Relaxed structures from a DFT study of the fcc Cu(111) / 7 atomic planes of N-terminated rock-salt TiN(111) / hcp Ru(0001) junction

They can include metastable forms and reference structures, such as a clean host or a free molecule. Learned potentials proposed many of the starting structures, and made any amorphous part.

The stack (Cu65N36Ru60Ti27), relaxed in r2SCAN under constraints:
188
Lattice="9.2004 0 0 -4.6002 7.9677 0 0 0 41" pbc="T T F"
Cu 5.308 0.204 6.5
Cu 2.831 0.817 6.5
Cu 0.354 1.43 6.5
Cu 7.077 2.043 6.5
Cu 4.6 2.656 6.5
Cu 2.123 3.269 6.5
Cu -0.354 3.882 6.5
Cu 6.369 4.495 6.5
Cu 3.892 5.108 6.5
Cu 1.415 5.72 6.5
Cu -1.062 6.333 6.5
Cu -3.539 6.946 6.5
Cu 3.185 7.559 6.5
Cu 1.415 0.409 8.551
Cu 8.139 1.022 8.551
Cu 5.662 1.634 8.551
Cu 3.185 2.247 8.551
Cu 0.708 2.86 8.551
Cu -1.769 3.473 8.551
Cu 4.954 4.086 8.551
Cu 2.477 4.699 8.551
Cu 0 5.312 8.551
Cu -2.477 5.925 8.551
Cu 4.246 6.538 8.551
Cu 1.769 7.151 8.551
Cu -0.708 7.763 8.551
Cu 0.012 0.004 10.596
Cu 6.72 0.613 10.585
Cu 4.24 1.222 10.586
Cu 1.771 1.839 10.602
Cu -0.709 2.442 10.601
Cu 6 3.058 10.585
Cu 3.523 3.685 10.596
Cu 1.054 4.287 10.602
Cu -1.421 4.884 10.595
Cu 5.303 5.515 10.591
Cu 2.829 6.139 10.586
Cu 0.352 6.735 10.586
Cu -2.117 7.344 10.587
Cu 5.304 0.198 12.63
Cu 2.828 0.786 12.642
Cu 7.046 2.057 12.637
Cu 4.548 2.66 12.636
Cu 6.334 4.478 12.639
Cu 3.879 5.14 12.643
Cu 1.434 5.73 12.641
Cu -1.052 6.284 12.637
Cu -3.513 6.939 12.644
Cu 3.21 7.597 12.634
Cu 0.378 1.443 12.68
Cu 2.098 3.284 12.679
Cu -0.363 3.852 12.674
Cu 5.577 1.654 14.627
Cu 1.843 7.195 14.628
Cu -0.698 7.665 14.632
Cu 1.395 0.346 14.728
Cu 8.106 1.137 14.654
Cu 3.1 2.157 14.665
Cu -1.837 3.529 14.699
Cu 4.88 4.091 14.673
Cu 2.542 4.712 14.725
Cu 0.1 5.283 14.664
Cu -2.469 5.867 14.683
Cu 4.29 6.59 14.671
Cu 0.694 2.872 14.835
N -0.821 1.912 16.432
N 2.23 1.89 16.411
N 0.723 4.549 16.399
N 3.79 4.548 16.387
N -2.354 4.58 16.381
N -3.901 7.21 16.377
N 5.316 1.909 16.499
N -0.831 7.212 16.491
N 2.25 7.207 16.495
Ti 0.714 0.999 17.387
Ti 3.784 1.013 17.357
Ti 6.843 1.014 17.356
Ti -0.839 3.675 17.375
Ti 2.254 3.677 17.369
Ti 5.306 3.676 17.41
Ti -2.356 6.32 17.423
Ti 0.711 6.332 17.358
Ti 3.786 6.333 17.41
N 2.23 0.138 18.695
N 5.317 0.131 18.71
N 8.384 0.128 18.697
N 0.718 2.791 18.691
N 3.768 2.785 18.694
N 6.85 2.801 18.695
N -0.821 5.429 18.693
N 2.242 5.432 18.692
N 5.315 5.445 18.688
Ti -0.821 1.898 19.887
Ti 2.248 1.904 19.886
Ti 5.317 1.905 19.892
Ti -2.359 4.562 19.901
Ti 0.705 4.558 19.887
Ti 3.785 4.56 19.896
Ti -3.89 7.206 19.905
Ti -0.83 7.214 19.891
Ti 2.245 7.207 19.89
N 0.717 1.016 21.084
N 3.779 1.022 21.083
N 6.841 1.012 21.083
N -0.82 3.677 21.084
N 2.237 3.666 21.083
N 5.314 3.665 21.088
N -2.356 6.326 21.09
N 0.717 6.325 21.083
N 3.774 6.333 21.089
Ti 2.239 0.125 22.334
Ti 5.311 0.135 22.329
Ti 8.38 0.127 22.333
Ti 0.712 2.788 22.348
Ti 3.782 2.784 22.339
Ti 6.843 2.79 22.333
Ti -0.82 5.445 22.337
Ti 2.246 5.437 22.335
Ti 5.312 5.446 22.327
N -0.823 1.9 23.188
N 3.778 4.555 23.193
N -0.818 7.217 23.191
N 2.246 1.901 23.547
N 5.313 1.899 23.458
N 0.712 4.557 23.456
N -3.889 7.213 23.462
N -2.354 4.556 23.554
N 2.245 7.212 23.553
Ru 1.477 0.559 25.043
Ru 6.071 0.584 25.042
Ru 3.796 1.904 25.043
Ru 1.473 3.24 25.046
Ru 6.076 3.216 25.043
Ru -0.804 4.56 25.041
Ru -3.129 5.897 25.042
Ru 1.476 5.873 25.044
Ru 3.797 7.216 25.039
Ru -0.819 1.901 25.148
Ru -0.819 7.213 25.15
Ru 3.779 4.555 25.15
Ru -0.051 0.552 27.185
Ru 4.563 0.586 27.187
Ru 2.247 1.901 27.192
Ru 6.828 1.908 27.186
Ru -0.037 3.242 27.186
Ru 4.55 3.208 27.186
Ru -2.353 4.556 27.193
Ru 2.228 4.565 27.189
Ru -0.051 5.864 27.186
Ru 4.563 5.898 27.186
Ru -2.373 7.22 27.187
Ru 2.247 7.212 27.192
Ru 1.48 0.575 29.347
Ru 6.084 0.573 29.346
Ru 3.782 1.899 29.347
Ru 1.484 3.228 29.347
Ru 6.08 3.231 29.347
Ru -0.818 4.555 29.347
Ru -3.117 5.884 29.347
Ru 1.48 5.887 29.348
Ru 3.782 7.211 29.347
Ru -0.817 1.901 29.373
Ru 3.783 4.557 29.373
Ru -0.817 7.213 29.373
Ru -0.055 0.573 31.499
Ru 4.545 0.573 31.499
Ru 2.245 1.901 31.499
Ru 6.845 1.901 31.499
Ru -0.055 3.229 31.499
Ru 4.545 3.229 31.499
Ru -2.355 4.557 31.499
Ru 2.245 4.557 31.499
Ru -0.055 5.885 31.499
Ru 4.545 5.885 31.499
Ru -2.355 7.213 31.499
Ru 2.245 7.213 31.499
Ru 1.478 0.573 33.651
Ru 6.078 0.573 33.651
Ru -0.822 1.901 33.651
Ru 3.778 1.901 33.651
Ru 1.478 3.229 33.651
Ru 6.078 3.229 33.651
Ru -0.822 4.557 33.651
Ru 3.778 4.557 33.651
Ru -3.122 5.885 33.651
Ru 1.478 5.885 33.651
Ru -0.822 7.213 33.651
Ru 3.778 7.213 33.651

The stack (Cu65N36Ru60Ti27), relaxed in r2SCAN under constraints:
188
Lattice="9.2004 0 0 -4.6002 7.9677 0 0 0 41" pbc="T T F"
Cu 5.308 0.204 6.5
Cu 2.831 0.817 6.5
Cu 0.354 1.43 6.5
Cu 7.077 2.043 6.5
Cu 4.6 2.656 6.5
Cu 2.123 3.269 6.5
Cu -0.354 3.882 6.5
Cu 6.369 4.495 6.5
Cu 3.892 5.108 6.5
Cu 1.415 5.72 6.5
Cu -1.062 6.333 6.5
Cu -3.539 6.946 6.5
Cu 3.185 7.559 6.5
Cu 1.415 0.409 8.551
Cu 8.139 1.022 8.551
Cu 5.662 1.634 8.551
Cu 3.185 2.247 8.551
Cu 0.708 2.86 8.551
Cu -1.769 3.473 8.551
Cu 4.954 4.086 8.551
Cu 2.477 4.699 8.551
Cu 0 5.312 8.551
Cu -2.477 5.925 8.551
Cu 4.246 6.538 8.551
Cu 1.769 7.151 8.551
Cu -0.708 7.763 8.551
Cu 0.004 0.001 10.596
Cu 6.711 0.609 10.584
Cu 4.236 1.228 10.594
Cu 1.764 1.836 10.605
Cu -0.719 2.437 10.596
Cu 5.996 3.063 10.591
Cu 3.525 3.684 10.596
Cu 1.052 4.279 10.597
Cu -1.42 4.886 10.593
Cu 5.308 5.521 10.592
Cu 2.828 6.133 10.584
Cu 0.351 6.732 10.583
Cu -2.116 7.351 10.592
Cu 5.281 0.186 12.631
Cu 7.023 2.048 12.634
Cu 6.345 4.492 12.644
Cu 3.904 5.14 12.638
Cu 1.43 5.707 12.631
Cu -1.056 6.286 12.633
Cu 3.183 7.586 12.631
Cu 2.824 0.809 12.663
Cu 0.35 1.435 12.674
Cu 4.549 2.676 12.66
Cu 2.105 3.268 12.671
Cu -0.373 3.838 12.661
Cu -3.507 6.963 12.654
Cu 8.061 1.124 14.649
Cu 5.546 1.606 14.634
Cu 0.064 5.247 14.641
Cu 4.28 6.623 14.638
Cu 1.781 7.148 14.622
Cu -0.756 7.644 14.649
Cu 3.141 2.186 14.74
Cu -1.838 3.496 14.694
Cu 4.95 4.104 14.724
Cu 2.583 4.708 14.666
Cu -2.476 5.881 14.701
Cu 1.367 0.425 14.755
Cu 0.714 2.893 14.784
N 1.855 1.777 16.354
N 0.329 4.425 16.416
N 3.427 4.427 16.421
N 6.461 4.442 16.35
N -1.223 7.076 16.448
N 4.936 7.095 16.426
N 4.925 1.785 16.457
N 7.991 1.795 16.461
N 1.861 7.088 16.519
Ti 0.319 0.886 17.37
Ti 3.407 0.884 17.357
Ti 6.455 0.896 17.358
Ti -1.222 3.548 17.413
Ti 1.868 3.561 17.352
Ti 4.935 3.559 17.431
Ti -2.731 6.196 17.434
Ti 0.327 6.197 17.366
Ti 3.405 6.212 17.366
N 1.855 0.011 18.691
N 4.913 0.013 18.703
N 8.009 0.013 18.703
N 0.334 2.669 18.689
N 3.392 2.66 18.688
N 6.461 2.664 18.696
N -1.201 5.316 18.693
N 1.863 5.299 18.695
N 4.926 5.322 18.694
Ti 1.864 1.776 19.879
Ti 4.933 1.781 19.891
Ti 7.993 1.779 19.894
Ti 0.321 4.434 19.887
Ti 3.394 4.435 19.895
Ti 6.462 4.434 19.907
Ti -1.209 7.09 19.897
Ti 1.861 7.086 19.884
Ti 4.928 7.08 19.895
N 0.324 0.889 21.082
N 3.398 0.89 21.082
N 6.46 0.893 21.083
N -1.198 3.542 21.088
N 4.921 3.541 21.089
N 1.86 3.552 21.081
N -2.739 6.212 21.091
N 0.327 6.201 21.083
N 3.394 6.202 21.084
Ti 1.858 0.002 22.34
Ti 4.923 0.002 22.33
Ti 7.992 0.008 22.332
Ti 0.324 2.664 22.34
Ti 3.397 2.662 22.339
Ti 6.465 2.663 22.336
Ti -1.209 5.321 22.33
Ti 1.865 5.318 22.336
Ti 4.926 5.313 22.33
N 1.86 1.777 23.187
N 6.461 4.432 23.195
N 1.86 7.089 23.19
N 7.994 1.773 23.458
N 0.327 4.431 23.55
N 3.392 4.431 23.459
N -1.205 7.088 23.46
N 4.927 1.774 23.551
N 4.926 7.087 23.552
Ru 4.156 0.432 25.041
Ru 8.751 0.457 25.041
Ru 6.476 1.776 25.042
Ru -0.445 3.089 25.043
Ru 4.152 3.113 25.042
Ru 1.876 4.433 25.04
Ru 4.155 5.744 25.043
Ru -0.449 5.769 25.043
Ru -2.724 7.088 25.041
Ru 1.86 1.774 25.146
Ru 1.86 7.085 25.149
Ru 6.461 4.429 25.151
Ru 2.628 0.424 27.184
Ru 7.242 0.458 27.186
Ru 0.307 1.78 27.186
Ru 4.926 1.772 27.192
Ru 2.642 3.114 27.185
Ru 7.228 3.08 27.187
Ru 0.326 4.428 27.192
Ru 4.907 4.436 27.188
Ru 2.628 5.736 27.185
Ru -1.958 5.769 27.187
Ru 0.306 7.092 27.186
Ru 4.926 7.084 27.192
Ru 4.158 0.446 29.346
Ru 8.761 0.444 29.346
Ru 6.46 1.77 29.347
Ru -0.442 3.102 29.347
Ru 4.161 3.1 29.346
Ru 1.859 4.426 29.346
Ru -0.439 5.756 29.347
Ru 4.158 5.758 29.347
Ru -2.741 7.082 29.347
Ru 1.861 1.772 29.372
Ru 6.461 4.428 29.373
Ru 1.861 7.084 29.373
Ru 2.621 0.444 31.499
Ru 7.222 0.444 31.499
Ru 0.321 1.772 31.499
Ru 4.922 1.772 31.499
Ru 2.621 3.1 31.499
Ru 7.222 3.1 31.499
Ru 0.321 4.428 31.499
Ru 4.922 4.428 31.499
Ru -1.979 5.756 31.499
Ru 2.621 5.756 31.499
Ru 0.321 7.084 31.499
Ru 4.922 7.084 31.499
Ru 4.155 0.444 33.65
Ru 8.755 0.444 33.65
Ru 1.855 1.772 33.65
Ru 6.455 1.772 33.65
Ru -0.445 3.1 33.65
Ru 4.155 3.1 33.65
Ru 1.855 4.428 33.65
Ru 6.455 4.428 33.65
Ru -0.445 5.756 33.65
Ru 4.155 5.756 33.65
Ru -2.745 7.084 33.65
Ru 1.855 7.084 33.65

The stack (Cu65N36Ru60Ti27), relaxed in r2SCAN under constraints:
188
Lattice="9.2004 0 0 -4.6002 7.9677 0 0 0 41" pbc="T T F"
Cu 5.308 0.204 6.5
Cu 2.831 0.817 6.5
Cu 0.354 1.43 6.5
Cu 7.077 2.043 6.5
Cu 4.6 2.656 6.5
Cu 2.123 3.269 6.5
Cu -0.354 3.882 6.5
Cu 6.369 4.495 6.5
Cu 3.892 5.108 6.5
Cu 1.415 5.72 6.5
Cu -1.062 6.333 6.5
Cu -3.539 6.946 6.5
Cu 3.185 7.559 6.5
Cu 1.415 0.409 8.551
Cu 8.139 1.022 8.551
Cu 5.662 1.634 8.551
Cu 3.185 2.247 8.551
Cu 0.708 2.86 8.551
Cu -1.769 3.473 8.551
Cu 4.954 4.086 8.551
Cu 2.477 4.699 8.551
Cu 0 5.312 8.551
Cu -2.477 5.925 8.551
Cu 4.246 6.538 8.551
Cu 1.769 7.151 8.551
Cu -0.708 7.763 8.551
Cu 6.715 0.601 10.597
Cu 4.226 1.223 10.588
Cu 1.755 1.845 10.597
Cu -0.718 2.443 10.598
Cu 6.006 3.046 10.592
Cu 3.532 3.682 10.591
Cu 1.056 4.296 10.586
Cu -1.42 4.892 10.586
Cu 5.313 5.509 10.59
Cu 2.837 6.133 10.596
Cu 0.344 6.739 10.585
Cu -2.131 7.352 10.591
Cu 4.598 7.965 10.603
Cu 5.26 0.213 12.634
Cu 4.556 2.653 12.639
Cu 2.118 3.299 12.643
Cu -0.342 3.873 12.64
Cu 6.37 4.444 12.635
Cu 1.426 5.751 12.633
Cu -1.077 6.311 12.632
Cu 2.779 0.823 12.65
Cu 0.333 1.435 12.67
Cu 7.054 2.011 12.662
Cu 3.919 5.122 12.65
Cu -3.542 6.925 12.655
Cu 3.193 7.572 12.678
Cu 2.527 4.764 14.649
Cu 0.054 5.315 14.628
Cu -2.5 5.806 14.642
Cu 1.715 7.261 14.644
Cu -0.813 7.734 14.631
Cu 1.337 0.327 14.705
Cu 5.569 1.679 14.675
Cu 3.132 2.239 14.704
Cu 0.79 2.864 14.701
Cu -1.703 3.436 14.664
Cu 4.944 4.043 14.695
Cu 8.114 1.074 14.787
Cu 4.21 6.535 14.756
N -1.231 2.526 16.395
N 1.859 2.522 16.391
N 4.902 2.552 16.381
N 3.375 5.189 16.402
N -4.313 7.828 16.381
N -2.779 5.176 16.455
N 0.3 5.18 16.512
N -1.231 7.849 16.493
N 1.834 7.846 16.474
Ti 0.31 1.647 17.341
Ti 6.417 1.642 17.386
Ti 3.374 1.651 17.417
Ti -1.237 4.299 17.376
Ti 1.845 4.31 17.381
Ti 4.904 4.293 17.441
Ti -2.755 6.944 17.359
Ti 3.366 6.942 17.398
Ti 0.3 6.957 17.354
N 1.826 0.765 18.691
N 4.906 0.764 18.7
N 7.97 0.767 18.692
N 0.306 3.392 18.692
N 3.361 3.417 18.693
N 6.441 3.413 18.696
N -1.246 6.07 18.709
N 1.846 6.073 18.705
N 4.897 6.073 18.696
Ti -1.237 2.527 19.888
Ti 1.834 2.535 19.892
Ti 4.901 2.533 19.905
Ti -2.775 5.19 19.899
Ti 0.3 5.182 19.889
Ti 3.367 5.176 19.907
Ti -4.295 7.842 19.884
Ti -1.231 7.844 19.894
Ti 1.832 7.841 19.892
N 0.299 1.65 21.083
N 3.36 1.638 21.088
N 6.44 1.637 21.088
N -1.235 4.296 21.084
N 1.832 4.297 21.088
N 4.902 4.306 21.094
N -2.763 6.955 21.085
N 0.299 6.959 21.085
N 3.361 6.956 21.085
Ti 1.837 0.755 22.337
Ti 4.897 0.76 22.337
Ti 7.964 0.763 22.347
Ti 0.301 3.413 22.342
Ti 3.369 3.417 22.333
Ti 6.434 3.413 22.334
Ti -1.235 6.074 22.333
Ti 1.833 6.065 22.335
Ti 4.893 6.066 22.338
N 4.899 2.527 23.197
N 0.295 5.186 23.192
N -4.301 7.842 23.19
N -1.234 2.53 23.458
N 3.363 5.185 23.463
N -1.234 7.839 23.46
N 1.83 2.528 23.553
N -2.769 5.185 23.555
N 1.832 7.841 23.551
Ru 2.599 1.189 25.045
Ru 7.202 1.213 25.047
Ru 0.279 2.533 25.044
Ru -2.001 3.845 25.047
Ru 2.603 3.869 25.045
Ru 4.879 5.188 25.042
Ru -1.996 6.525 25.043
Ru 2.598 6.5 25.044
Ru 0.279 7.845 25.045
Ru -4.306 7.842 25.149
Ru 4.895 2.529 25.154
Ru 0.294 5.185 25.151
Ru -0.489 1.215 27.189
Ru 4.125 1.181 27.188
Ru 1.827 2.529 27.194
Ru 6.447 2.538 27.191
Ru -0.475 3.837 27.188
Ru 4.111 3.871 27.189
Ru -2.772 5.185 27.194
Ru 1.847 5.193 27.189
Ru -0.489 6.526 27.188
Ru 4.125 6.493 27.187
Ru -2.754 7.849 27.188
Ru 1.828 7.841 27.194
Ru 2.594 1.204 29.349
Ru 7.191 1.201 29.349
Ru 0.292 2.528 29.349
Ru -2.006 3.86 29.35
Ru 2.59 3.857 29.349
Ru 4.892 5.184 29.349
Ru -2.01 6.513 29.348
Ru 2.594 6.515 29.349
Ru 0.292 7.839 29.349
Ru 4.891 2.53 29.375
Ru 0.291 5.186 29.375
Ru -4.31 7.842 29.375
Ru -0.472 1.202 31.501
Ru 4.128 1.202 31.501
Ru 1.828 2.53 31.501
Ru 6.428 2.53 31.501
Ru -0.472 3.858 31.501
Ru 4.128 3.858 31.501
Ru -2.772 5.186 31.501
Ru 1.828 5.186 31.501
Ru -0.472 6.514 31.501
Ru 4.128 6.514 31.501
Ru -2.772 7.842 31.501
Ru 1.828 7.842 31.501
Ru 2.595 1.202 33.653
Ru 7.195 1.202 33.653
Ru 0.295 2.53 33.653
Ru 4.895 2.53 33.653
Ru -2.005 3.858 33.653
Ru 2.595 3.858 33.653
Ru 0.295 5.186 33.653
Ru 4.895 5.186 33.653
Ru -2.005 6.514 33.653
Ru 2.595 6.514 33.653
Ru -4.305 7.842 33.653
Ru 0.295 7.842 33.653

The stack (Cu64N36Ru60Ti27), relaxed in r2SCAN under constraints:
187
Lattice="9.2004 0 0 -4.6002 7.9677 0 0 0 41" pbc="T T F"
Cu 5.308 0.204 6.5
Cu 2.831 0.817 6.5
Cu 0.354 1.43 6.5
Cu 7.077 2.043 6.5
Cu 4.6 2.656 6.5
Cu 2.123 3.269 6.5
Cu -0.354 3.882 6.5
Cu 6.369 4.495 6.5
Cu 3.892 5.108 6.5
Cu 1.415 5.72 6.5
Cu -1.062 6.333 6.5
Cu -3.539 6.946 6.5
Cu 3.185 7.559 6.5
Cu 1.415 0.409 8.551
Cu 8.139 1.022 8.551
Cu 5.662 1.634 8.551
Cu 3.185 2.247 8.551
Cu 0.708 2.86 8.551
Cu -1.769 3.473 8.551
Cu 4.954 4.086 8.551
Cu 2.477 4.699 8.551
Cu 0 5.312 8.551
Cu -2.477 5.925 8.551
Cu 4.246 6.538 8.551
Cu 1.769 7.151 8.551
Cu -0.708 7.763 8.551
Cu 6.712 0.599 10.59
Cu 4.238 1.235 10.591
Cu 1.76 1.839 10.594
Cu -0.706 2.437 10.583
Cu 6.026 3.059 10.591
Cu 3.542 3.685 10.583
Cu 1.057 4.287 10.589
Cu -1.414 4.904 10.593
Cu 5.313 5.513 10.594
Cu 2.827 6.119 10.593
Cu 0.336 6.74 10.583
Cu -2.131 7.359 10.594
Cu 4.593 7.957 10.594
Cu 5.259 0.231 12.634
Cu 7.07 1.989 12.635
Cu 4.64 2.68 12.634
Cu 2.151 3.288 12.63
Cu -0.36 3.844 12.631
Cu 6.382 4.472 12.649
Cu 1.377 5.74 12.63
Cu 3.152 7.552 12.649
Cu 2.836 0.845 12.65
Cu 0.352 1.401 12.657
Cu 3.912 5.124 12.658
Cu -1.094 6.345 12.659
Cu -3.544 6.947 12.654
Cu 3.328 2.281 14.629
Cu 0.798 2.834 14.615
Cu -1.821 3.33 14.627
Cu 2.449 4.799 14.616
Cu -0.078 5.244 14.618
Cu 1.667 7.266 14.627
Cu 1.517 0.398 14.708
Cu 8.159 1.025 14.719
Cu 4.934 4.105 14.72
Cu -2.543 5.84 14.707
Cu 4.201 6.634 14.709
Cu -0.716 7.745 14.723
N 4.121 2.541 16.386
N 7.202 2.515 16.383
N 5.645 5.171 16.362
N -1.998 7.831 16.364
N 1.04 7.827 16.38
N 4.12 7.849 16.367
N 1.054 2.518 16.473
N -0.481 5.184 16.477
N 2.594 5.18 16.474
Ti 5.656 1.635 17.267
Ti 2.597 1.652 17.342
Ti -2 4.275 17.341
Ti 1.057 4.292 17.312
Ti -3.543 6.947 17.299
Ti 2.571 6.947 17.34
Ti -0.479 1.638 17.394
Ti 4.121 4.29 17.394
Ti -0.474 6.949 17.397
N 1.064 0.745 18.663
N 4.126 0.753 18.653
N 7.178 0.756 18.653
N -0.483 3.403 18.678
N 2.587 3.408 18.679
N 5.661 3.411 18.653
N -2.032 6.071 18.662
N 1.061 6.077 18.679
N 4.133 6.072 18.662
Ti 1.058 2.532 19.866
Ti 4.133 2.508 19.859
Ti 7.168 2.525 19.863
Ti -0.477 5.174 19.865
Ti 2.582 5.186 19.868
Ti 5.666 5.194 19.86
Ti -2.027 7.841 19.864
Ti 4.127 7.821 19.859
Ti 1.064 7.858 19.86
N -0.479 6.957 21.05
N -0.476 1.645 21.05
N 2.585 1.637 21.053
N 5.657 1.638 21.057
N -2.016 4.294 21.053
N 1.058 4.293 21.056
N 4.123 4.304 21.051
N -3.542 6.949 21.055
N 2.586 6.95 21.053
Ti 1.062 0.749 22.304
Ti 4.123 0.758 22.299
Ti 7.187 0.761 22.29
Ti -0.482 3.415 22.304
Ti 2.587 3.413 22.3
Ti 5.657 3.403 22.294
Ti -2.016 6.068 22.305
Ti 1.061 6.065 22.298
Ti 4.122 6.072 22.31
N 4.119 2.528 23.16
N -0.478 5.185 23.158
N 4.12 7.842 23.159
N 7.191 2.524 23.429
N 2.589 5.18 23.427
N -2.009 7.836 23.426
N 1.055 2.524 23.52
N 5.655 5.18 23.52
N 1.056 7.836 23.523
Ru 1.825 1.187 25.012
Ru 6.43 1.212 25.007
Ru -0.496 2.531 25.006
Ru 6.426 3.841 25.008
Ru 1.829 3.867 25.01
Ru 4.105 5.186 25.007
Ru -2.771 6.523 25.01
Ru 1.826 6.498 25.009
Ru -0.496 7.843 25.006
Ru 4.12 2.528 25.117
Ru -0.479 5.184 25.115
Ru 4.121 7.839 25.116
Ru 3.353 1.18 27.153
Ru 7.939 1.214 27.152
Ru 1.055 2.528 27.159
Ru 5.674 2.535 27.153
Ru -1.248 3.836 27.152
Ru 3.339 3.87 27.153
Ru 1.074 5.192 27.153
Ru 5.655 5.184 27.159
Ru -1.261 6.526 27.152
Ru 3.352 6.492 27.152
Ru -3.526 7.848 27.154
Ru 1.055 7.84 27.16
Ru 1.822 1.204 29.313
Ru 6.418 1.201 29.312
Ru -0.48 2.528 29.312
Ru 4.119 2.53 29.339
Ru 1.818 3.857 29.312
Ru 6.422 3.859 29.313
Ru -0.481 5.186 29.339
Ru 4.12 5.183 29.312
Ru -2.782 6.513 29.312
Ru 1.822 6.515 29.313
Ru -0.48 7.839 29.313
Ru 4.119 7.842 29.339
Ru 3.357 1.203 31.464
Ru 7.957 1.203 31.464
Ru 1.057 2.531 31.464
Ru 5.657 2.531 31.464
Ru -1.243 3.859 31.464
Ru 3.357 3.859 31.464
Ru 1.057 5.187 31.464
Ru 5.657 5.187 31.464
Ru -1.243 6.515 31.464
Ru 3.357 6.515 31.464
Ru -3.543 7.843 31.464
Ru 1.057 7.843 31.464
Ru 1.824 1.203 33.616
Ru 6.424 1.203 33.616
Ru -0.476 2.531 33.616
Ru 4.124 2.531 33.616
Ru 1.824 3.859 33.616
Ru 6.424 3.859 33.616
Ru -0.476 5.187 33.616
Ru 4.124 5.187 33.616
Ru -2.776 6.515 33.616
Ru 1.824 6.515 33.616
Ru -0.476 7.843 33.616
Ru 4.124 7.843 33.616
